Relaxed point defects in AgMg2InSe4 (Cm)

Each is one defect in a periodic cell, named by the atoms that it adds and removes. Nearby atoms may have rearranged, and its site needn't be the most stable one. Unless it was free, the lattice is the bulk crystal's, which may come from another functional.

One interstitial Ag atom (Ag7In6Mg12Se24, charge -1), relaxed in r2SCAN+rVV10:
49
Lattice="4.3522 -6.3566 6.5498 4.3522 6.3566 6.5498 -11.0915 -6.3566 6.4917" pbc="T T T"
In -2.066 -2.094 3.38
Mg 1.587 -0.054 3.608
Se -7.423 -4.203 4.465
Se 0.319 -2.107 4.541
Se -3.912 -2.075 5.125
Se 2.62 3.953 5.8
Ag -3.36 -4.156 6.635
Ag 4.34 -2.274 6.55
Ag -3.098 -0.047 6.629
Ag 4.327 1.947 6.624
Mg 0.437 2.401 6.884
Mg 0.067 -6.379 7.09
Mg -7.732 -4.258 7.065
Mg 0.026 -2.014 7.15
Se -8.967 -6.401 7.631
Se -1.058 -4.208 7.821
Se -0.856 0.246 7.817
Se 2.369 -6.383 8.287
Se -5.512 -4.215 8.415
Se 2.327 -2.093 8.408
Se 2.409 2.039 8.555
In -5.363 -6.402 9.794
In 2.136 -4.308 9.836
In 2.144 -0.025 10.069
Mg 5.63 -2.105 10.226
Mg -1.643 0.087 10.229
Mg 5.925 2.15 10.209
Mg -1.7 -8.474 10.269
Mg -1.709 -4.23 10.262
Ag -7.207 -3.758 10.409
In -5.499 -1.527 10.482
Se 4.529 -4.367 10.856
Se -3.035 -6.361 11.019
Se -2.799 -2.064 10.97
Se 4.578 0.091 11.053
Se -7.333 -10.694 11.521
Se -7.312 -6.483 11.498
Se 0.409 -4.356 11.661
Se 0.355 0.029 11.837
Ag -6.801 -0.327 12.697
Ag 1.1 -2.231 12.979
Mg -3.241 -2.071 13.5
Mg -3.273 -6.316 13.641
Se -4.478 -4.171 14.257
Se -4.508 -8.433 14.353
Se 3.27 -2.128 14.373
Se -0.941 -6.237 14.735
Se -0.973 -2.123 14.788
In -1.09 -4.219 16.336

One interstitial Ag atom (Ag7In6Mg12Se24, atomic moments summing to 0.7 μB), relaxed in r2SCAN+rVV10:
49
Lattice="4.3522 -6.3566 6.5498 4.3522 6.3566 6.5498 -11.0915 -6.3566 6.4917" pbc="T T T"
In -2.086 -2.104 3.283
Mg 1.551 -0.027 3.656
Se 0.209 2.055 4.434
Se -7.415 -4.203 4.485
Se 0.274 -2.112 4.502
Se -3.905 -2.083 5.055
Se 3.057 4.083 5.632
Ag -3.306 -4.184 6.472
Ag -3.297 -0.001 6.545
Ag 4.387 -2.186 6.615
Ag 4.368 1.838 6.639
Mg 0.058 2.149 7.041
Mg 0.056 -6.356 7.077
Mg -7.641 -4.235 7.084
Mg -0.01 -2.096 7.109
Se -8.892 -6.35 7.707
Se -1.111 -4.244 7.827
Se -1.085 0.047 7.86
Se 2.393 -6.343 8.249
Se 2.307 -2.092 8.345
Se -5.375 -4.23 8.367
Se 2.298 2.055 8.376
In -5.318 -6.427 9.765
In 2.188 -4.271 9.832
In 2.147 0.002 9.961
Mg -1.721 -8.471 10.272
Mg -1.783 -4.231 10.254
Mg 5.721 -2.082 10.286
Mg -1.727 0.032 10.301
Mg 5.941 2.147 10.269
Ag -6.984 -3.835 10.36
In -5.54 -1.479 10.507
Se 4.561 0.082 11.034
Se -3.039 -6.371 11.066
Se -2.943 -2.095 11.072
Se -7.301 -6.474 11.447
Se -7.312 -10.58 11.555
Se 0.387 -4.294 11.599
Se 0.368 -0.009 11.75
Ag -6.668 -0.124 12.77
Ag 1.14 -2.217 12.957
Mg -3.263 -2.085 13.619
Mg -3.323 -6.326 13.677
Se -4.493 -4.184 14.324
Se -4.474 -8.464 14.404
Se 3.272 -2.108 14.382
Se -1 -6.269 14.834
Se -0.932 -2.147 14.76
In -1.076 -4.176 16.379

One interstitial Ag atom (Ag13In12Mg24Se48, charge +1), relaxed in r2SCAN+rVV10:
97
Lattice="6.7393 0 -13.0415 3.3696 12.7131 -6.5207 15.4437 0 0.0581" pbc="T T T"
Mg 21.241 12.686 -18.933
Se 20.076 10.596 -18.194
Se 12.346 12.708 -18.226
Se 15.825 10.593 -17.732
In 15.751 8.477 -16.164
In 23.465 6.356 -16.136
In 23.457 10.591 -16.122
In 15.74 12.69 -16.143
Mg 19.462 6.354 -15.784
Mg 11.688 8.476 -15.805
Mg 19.445 10.579 -15.756
Mg 11.71 12.702 -15.793
Se 18.154 4.235 -14.995
Se 10.404 6.352 -15.023
Se 18.129 8.459 -14.998
Se 10.396 10.592 -15.023
Se 18.125 12.692 -14.991
Se 13.87 8.541 -14.455
Se 13.895 4.221 -14.411
Se 21.609 6.354 -14.404
Se 21.598 10.589 -14.394
Ag 14.466 1.977 -13.069
Ag 6.807 4.233 -13.073
Ag 14.452 6.464 -13.076
Ag 6.764 0.001 -13.039
Ag 6.77 8.472 -13.045
Ag 14.506 10.625 -13
Ag 6.771 12.699 -13.04
Mg 10.113 2.108 -12.437
Mg 18 4.239 -12.403
Mg 10.111 6.36 -12.436
Mg 17.869 8.495 -12.412
Mg 10.128 10.588 -12.426
Mg 17.868 12.702 -12.388
Se 16.723 2.139 -11.668
Se 8.997 4.233 -11.691
Se 16.713 6.332 -11.673
Se 8.976 8.474 -11.705
Se 16.708 10.586 -11.672
Se 8.983 12.707 -11.709
Ag 14.881 4.224 -11.482
Se 20.169 0.005 -11.175
Se 12.439 2.126 -11.189
Se 12.436 6.344 -11.189
Se 20.17 8.465 -11.178
Se 12.459 10.587 -11.216
Se 20.185 12.703 -11.178
Se 20.251 4.236 -11.143
In 20.113 2.104 -9.581
In 12.228 4.235 -9.597
In 20.113 6.366 -9.582
In 12.37 8.493 -9.623
In 20.085 10.589 -9.602
In 12.382 12.701 -9.646
Mg 8.304 4.234 -9.269
Mg 8.338 8.479 -9.272
Mg 8.318 12.703 -9.286
Mg 16.097 2.073 -9.187
Mg 16.096 6.399 -9.19
Mg 16.075 10.604 -9.235
Se 7.04 2.104 -8.483
Se 14.723 4.236 -8.547
Se 7.039 6.363 -8.482
Se 14.754 8.491 -8.469
Se 7.023 10.588 -8.502
Se 10.504 0.007 -7.909
Se 18.25 2.126 -7.855
Se 18.249 6.347 -7.857
Se 10.502 8.455 -7.912
Se 18.228 10.597 -7.874
Se 10.501 12.627 -7.938
Se 10.431 4.232 -7.836
Ag 11.118 2.102 -6.473
Ag 3.436 4.238 -6.496
Ag 11.119 6.365 -6.475
Ag 3.412 8.49 -6.524
Ag 11.13 10.544 -6.474
Mg 6.764 2.111 -5.887
Mg 14.508 4.236 -5.881
Mg 6.765 6.355 -5.886
Mg 14.501 8.481 -5.865
Mg 6.758 10.593 -5.905
Se 13.348 2.121 -5.184
Se 5.637 4.234 -5.153
Se 13.348 6.35 -5.184
Se 5.617 8.474 -5.186
Se 9.087 2.12 -4.671
Se 16.82 4.235 -4.666
Se 9.088 6.347 -4.671
Se 16.82 8.479 -4.659
In 16.724 2.113 -3.095
In 9.031 4.233 -3.105
Mg 12.722 2.115 -2.743
Mg 4.962 4.232 -2.731
Se 11.389 0.011 -1.958
Se 3.663 2.113 -1.982
Se 14.867 2.114 -1.364
